Relaxed structures from a DFT study of a free-standing (101) film of 6 cation layers cut from tetragonal (P42/nmc) HfO2; indexed on a 3.6 × 3.6 × 5.2 Å cell, 1×2 cell, bare

They can include metastable forms, forms that only their symmetry keeps from distorting, and reference structures, such as a clean host or a free molecule. Many lattices were held, and may come from another functional. Learned potentials proposed many of the starting structures, and made any amorphous part.

A film (48 Hf and 96 O atoms), relaxed in r2SCAN+rVV10:
144
Lattice="7.1306 0 0 7.1306 12.539 0 0 0 30.6" pbc="T T F"
O 3.184 0.087 6.994
O 7.532 6.347 6.988
O 7.022 0.259 7.157
O 10.808 6.531 7.163
O 9.084 3.644 7.338
O 8.754 9.92 7.334
O 5.458 3.622 7.359
O 12.378 9.892 7.362
Hf 3.692 4.621 7.94
Hf 7.016 10.893 7.94
Hf 1.924 1.339 8.028
Hf 7.301 4.607 7.977
Hf 8.787 7.598 8.026
Hf 10.534 10.878 7.976
Hf 5.571 1.494 8.106
Hf 5.132 7.769 8.109
O 3.666 2.129 8.65
O 7.043 8.394 8.645
O 7.293 2.346 8.661
O 10.54 8.617 8.664
O 5.527 5.841 8.808
O 12.313 12.11 8.812
O 9.032 5.76 8.935
O 8.801 12.035 8.93
O 3.783 4.342 9.95
O 6.933 10.614 9.953
O 7.199 4.436 10.069
O 10.633 10.708 10.064
O 1.866 1.616 10.34
O 5.491 1.65 10.277
O 5.214 7.922 10.274
O 8.841 7.882 10.345
Hf 3.669 2.507 10.879
Hf 7.249 2.556 10.897
Hf 5.327 5.607 10.865
Hf 7.038 8.774 10.874
Hf 10.586 8.831 10.898
Hf 12.512 11.882 10.868
Hf 8.842 5.688 10.979
Hf 8.99 11.953 10.972
O 7.152 0.168 11.52
O 3.643 0.272 11.513
O 10.687 6.435 11.52
O 7.057 6.543 11.514
O 9.036 3.777 11.744
O 8.809 10.045 11.749
O 5.426 3.748 11.789
O 12.403 10.021 11.781
O 7.271 2.325 12.941
O 10.579 8.599 12.95
O 3.64 2.354 12.97
O 7.058 8.625 12.958
O 8.864 5.9 13.235
O 8.968 12.158 13.24
O 5.335 5.856 13.28
O 12.508 12.131 13.273
Hf 3.612 0.487 13.837
Hf 7.159 0.465 13.827
Hf 8.923 3.576 13.829
Hf 10.682 6.728 13.815
Hf 7.091 6.768 13.846
Hf 8.919 9.862 13.837
Hf 12.495 9.887 13.84
Hf 5.335 3.63 13.853
O 7.153 4.431 14.437
O 3.552 4.476 14.421
O 7.142 10.735 14.43
O 10.695 10.71 14.431
O 1.869 1.725 14.725
O 5.453 1.742 14.694
O 5.276 8.006 14.699
O 8.814 8.006 14.718
O 3.675 0.303 15.882
O 7.213 0.302 15.901
O 7.036 6.567 15.906
O 10.619 6.584 15.875
O 8.936 3.833 16.177
O 5.336 3.879 16.16
O 8.924 10.136 16.171
O 12.479 10.112 16.17
Hf 7.154 4.678 16.746
Hf 5.398 1.54 16.755
Hf 1.807 1.581 16.785
Hf 3.566 4.733 16.769
Hf 5.33 7.844 16.773
Hf 8.878 7.822 16.764
Hf 7.125 10.96 16.76
Hf 10.701 10.985 16.762
O 7.154 2.454 17.32
O 7.111 8.715 17.33
O 3.626 2.41 17.363
O 10.653 8.689 17.36
O 8.849 5.954 17.629
O 9.041 12.249 17.65
O 12.561 12.222 17.641
O 5.217 5.984 17.658
O 7.062 4.56 18.81
O 7.216 10.826 18.818
O 3.452 4.532 18.854
O 10.811 10.802 18.851
O 5.432 1.766 19.085
O 1.802 1.875 19.078
O 8.847 8.035 19.087
O 5.336 8.139 19.082
Hf 3.648 2.621 19.62
Hf 10.63 8.894 19.629
Hf 7.162 2.702 19.735
Hf 5.24 5.753 19.702
Hf 8.82 5.801 19.719
Hf 7.108 8.965 19.732
Hf 9.034 12.016 19.701
Hf 12.582 12.073 19.725
O 3.648 0.427 20.253
O 7.275 0.387 20.324
O 6.999 6.658 20.322
O 10.622 6.692 20.261
O 5.29 3.873 20.53
O 8.987 10.139 20.535
O 8.706 3.966 20.649
O 12.687 10.233 20.647
O 3.457 2.548 21.664
O 10.819 8.812 21.671
O 6.961 2.466 21.791
O 7.307 8.736 21.788
O 5.196 5.962 21.939
O 9.08 12.229 21.935
O 8.822 6.178 21.95
O 12.577 12.455 21.953
Hf 7.357 0.539 22.488
Hf 6.918 6.813 22.493
Hf 3.702 0.711 22.574
Hf 5.188 3.702 22.621
Hf 10.565 6.968 22.573
Hf 9.086 9.968 22.624
Hf 8.797 3.688 22.659
Hf 12.603 9.952 22.66
O 7.031 4.685 23.239
O 7.241 10.956 23.234
O 3.405 4.664 23.262
O 10.866 10.926 23.266
O 1.681 1.777 23.436
O 5.468 8.048 23.444
O 4.955 1.962 23.612
O 9.305 8.221 23.606

A film (48 Hf and 96 O atoms), relaxed in r2SCAN+rVV10:
144
Lattice="7.1306 0 0 7.1306 12.539 0 0 0 30.6" pbc="T T F"
O 0.396 0.077 6.998
O 10.312 6.358 7.003
O 3.673 0.261 7.169
O 7.013 6.529 7.158
O 8.749 3.651 7.342
O 9.078 9.912 7.347
O 5.241 3.622 7.372
O 12.586 9.893 7.367
Hf 7.011 4.627 7.947
Hf 10.819 10.891 7.949
Hf 1.652 1.328 8.034
Hf 3.397 4.608 7.981
Hf 9.051 7.611 8.034
Hf 7.296 10.875 7.984
Hf 5.127 1.498 8.116
Hf 5.566 7.763 8.112
O 7.037 2.123 8.652
O 3.404 2.346 8.672
O 10.794 8.402 8.653
O 7.287 8.612 8.669
O 5.181 5.841 8.818
O 12.649 12.11 8.815
O 8.79 5.768 8.933
O 9.032 12.03 8.941
O 6.929 4.344 9.961
O 10.909 10.612 9.96
O 3.492 4.441 10.066
O 7.196 10.706 10.073
O 5.209 1.651 10.282
O 5.484 7.92 10.284
O 8.995 7.886 10.345
O 1.705 1.612 10.352
Hf 7.032 2.504 10.878
Hf 3.451 2.564 10.903
Hf 5.377 5.615 10.873
Hf 7.244 8.825 10.904
Hf 10.796 8.776 10.885
Hf 12.453 11.877 10.872
Hf 8.984 5.685 10.975
Hf 8.837 11.956 10.984
O 3.552 0.165 11.526
O 7.053 0.272 11.521
O 7.147 6.442 11.52
O 10.768 6.54 11.521
O 9.028 10.046 11.75
O 5.261 3.754 11.783
O 8.805 3.776 11.753
O 12.559 10.018 11.794
O 7.268 8.594 12.948
O 3.444 2.33 12.954
O 7.046 2.358 12.96
O 10.768 8.626 12.972
O 8.96 5.892 13.241
O 8.859 12.168 13.24
O 5.374 5.862 13.276
O 12.46 12.126 13.284
Hf 3.546 0.46 13.817
Hf 7.086 0.5 13.847
Hf 5.358 3.619 13.842
Hf 8.913 3.595 13.839
Hf 7.153 6.735 13.83
Hf 10.737 6.757 13.839
Hf 8.918 9.847 13.834
Hf 12.461 9.9 13.857
O 3.557 4.446 14.429
O 7.137 4.466 14.434
O 7.148 10.702 14.441
O 10.679 10.745 14.425
O 1.673 1.74 14.717
O 5.269 1.737 14.702
O 5.446 8.012 14.696
O 9.002 7.995 14.727
O 3.475 0.316 15.875
O 7.033 0.3 15.907
O 7.209 6.575 15.901
O 10.805 6.573 15.885
O 5.342 3.848 16.167
O 8.921 3.867 16.172
O 8.931 10.105 16.178
O 12.462 10.149 16.162
Hf 7.148 10.951 16.746
Hf 1.742 1.555 16.763
Hf 5.325 1.577 16.773
Hf 3.565 4.717 16.763
Hf 7.12 4.693 16.76
Hf 5.392 7.812 16.756
Hf 8.933 7.853 16.785
Hf 10.692 11.004 16.769
O 7.104 2.45 17.326
O 7.15 8.725 17.321
O 3.518 2.421 17.36
O 10.75 8.683 17.363
O 5.431 5.954 17.643
O 9.035 5.982 17.648
O 8.841 12.225 17.632
O 12.34 12.257 17.655
O 3.672 4.537 18.85
O 7.217 4.558 18.819
O 7.048 10.833 18.809
O 10.582 10.805 18.853
O 1.711 1.773 19.081
O 5.331 1.87 19.082
O 5.424 8.04 19.082
O 8.927 8.145 19.078
Hf 3.494 2.629 19.627
Hf 10.771 8.896 19.62
Hf 7.102 2.698 19.729
Hf 9.026 5.749 19.699
Hf 5.446 5.808 19.725
Hf 7.156 8.974 19.73
Hf 12.365 12.026 19.699
Hf 8.814 12.075 19.719
O 3.483 0.427 20.258
O 6.996 0.392 20.319
O 7.268 6.661 20.321
O 10.774 6.699 20.253
O 8.985 3.872 20.537
O 12.412 10.145 20.531
O 5.549 3.967 20.641
O 8.702 10.239 20.642
O 3.689 2.544 21.669
O 10.575 8.82 21.663
O 7.297 2.472 21.784
O 6.961 8.741 21.786
O 9.072 5.967 21.931
O 12.322 12.24 21.932
O 5.441 6.185 21.952
O 8.815 12.447 21.951
Hf 6.912 0.549 22.491
Hf 7.35 6.815 22.488
Hf 3.428 0.701 22.568
Hf 9.079 3.704 22.622
Hf 10.827 6.982 22.568
Hf 12.313 9.976 22.619
Hf 5.467 3.686 22.655
Hf 8.79 9.959 22.653
O 7.237 4.689 23.232
O 7.023 10.958 23.236
O 3.728 4.662 23.26
O 10.532 10.938 23.256
O 5.464 1.783 23.444
O 8.803 8.051 23.437
O 2.165 1.954 23.599
O 4.956 8.232 23.602

A film (48 Hf and 96 O atoms), relaxed in r2SCAN+rVV10:
144
Lattice="7.1306 0 0 7.1306 12.539 0 0 0 31.1" pbc="T T F"
O 3.218 0.086 7.001
O 7.628 6.036 7.066
O 10.668 6.561 7.278
O 7.142 0.347 7.375
O 12.182 9.928 7.413
O 8.729 10.256 7.357
O 2.089 3.491 7.48
O 5.496 3.524 7.657
Hf 1.983 1.277 7.957
Hf 6.888 10.749 7.975
Hf 3.737 4.676 8.133
Hf 8.739 7.402 8.095
O 6.984 8.441 8.071
Hf 10.454 10.932 8.127
Hf 7.429 4.431 8.154
Hf 5.027 7.862 8.206
Hf 5.699 1.483 8.384
O 10.337 8.666 8.729
O 12.379 12.065 8.886
O 3.679 1.832 9.006
O 7.48 2.345 8.999
O 5.352 5.926 8.957
O 9.05 5.607 9.1
O 9.006 12.204 9.216
O 6.922 10.468 9.961
O 3.838 4.164 10.094
O 7.08 4.545 10.238
O 5.227 8.259 10.234
O 8.547 7.867 10.284
O 10.752 10.697 10.306
O 5.685 1.493 10.517
Hf 10.404 8.711 10.912
Hf 12.622 11.788 10.92
Hf 5.195 5.515 11.012
O 1.903 1.563 11.052
Hf 3.81 2.357 11.064
Hf 7.327 2.675 11.151
Hf 8.656 5.807 11.173
O 10.583 6.558 11.18
Hf 6.945 8.842 11.248
Hf 9.179 11.992 11.217
O 6.812 6.674 11.693
O 8.804 9.97 11.813
O 3.911 0.245 11.862
O 7.224 12.3 11.92
O 5.422 3.65 11.977
O 8.841 3.955 11.998
O 12.602 10.099 12.144
O 10.523 8.503 12.97
O 7.279 2.139 13.155
O 3.507 2.474 13.188
O 8.811 6.3 13.236
O 5.03 5.873 13.302
O 7.208 8.663 13.32
O 9.234 11.98 13.485
Hf 6.875 6.655 13.948
Hf 9.085 9.779 13.901
Hf 0.254 0.304 14.021
Hf 8.762 3.443 14.037
O 12.592 12.066 13.955
Hf 3.738 0.618 14.107
Hf 5.105 3.759 14.086
O 7.035 4.534 14.15
Hf 10.535 6.83 14.205
Hf 12.724 9.959 14.194
O 3.258 4.62 14.636
O 5.267 7.956 14.818
O 7.455 10.741 14.84
O 10.794 10.3 14.907
O 1.862 1.588 14.96
O 5.203 1.933 14.985
O 9.064 8.106 15.13
O 6.982 6.471 15.971
O 3.714 0.105 16.115
O 7.054 0.449 16.14
O 5.252 4.277 16.193
O 8.591 3.836 16.26
O 10.78 6.62 16.282
O 12.789 9.956 16.464
Hf 3.322 4.618 16.907
Hf 5.511 7.746 16.895
O 9.011 10.043 16.95
Hf 5.178 1.419 16.993
Hf 10.941 10.818 17.014
Hf 1.532 1.733 17.079
O 3.455 2.51 17.145
Hf 7.284 11.133 17.063
Hf 6.961 4.798 17.199
Hf 9.172 7.921 17.153
O 6.813 2.597 17.615
O 8.839 5.913 17.78
O 11.017 8.704 17.799
O 7.236 8.276 17.865
O 12.54 12.102 17.911
O 8.768 12.438 17.945
O 5.524 6.074 18.131
O 3.445 4.477 18.956
O 7.206 10.621 19.102
O 10.624 10.926 19.123
O 5.005 1.792 19.238
O 1.692 2.277 19.18
O 7.242 4.606 19.287
O 9.235 7.902 19.408
Hf 6.867 2.584 19.884
Hf 9.102 5.734 19.853
O 5.463 8.018 19.921
Hf 7.391 8.769 19.927
Hf 8.72 11.901 19.949
O 7.013 0.475 20.047
Hf 12.237 12.219 20.036
Hf 10.851 9.062 20.088
Hf 3.425 2.788 20.18
Hf 5.643 5.866 20.189
O 3.231 0.544 20.582
O 5.294 3.879 20.794
O 7.5 6.709 20.817
O 3.689 6.317 20.866
O 8.966 10.031 20.862
O 12.209 10.412 21.006
O 9.124 4.108 21.139
O 7.04 2.372 21.884
O 6.997 8.969 22.001
O 5.237 0.205 22.094
O 10.694 8.65 22.143
O 8.567 12.231 22.1
O 3.668 2.511 22.213
O 5.709 5.91 22.371
Hf 3.217 0.554 22.716
Hf 3.889 6.714 22.895
Hf 8.618 10.145 22.946
Hf 5.593 3.643 22.973
O 9.062 6.135 23.03
Hf 7.307 7.174 23.006
Hf 12.31 9.9 22.967
Hf 6.933 0.759 23.142
Hf 9.158 3.826 23.124
O 10.551 11.052 23.443
O 6.827 11.085 23.621
O 1.774 1.69 23.724
O 7.318 4.32 23.742
O 3.864 4.647 23.687
O 5.378 8.016 23.823
O 8.419 8.54 24.034
O 5.698 1.951 24.099
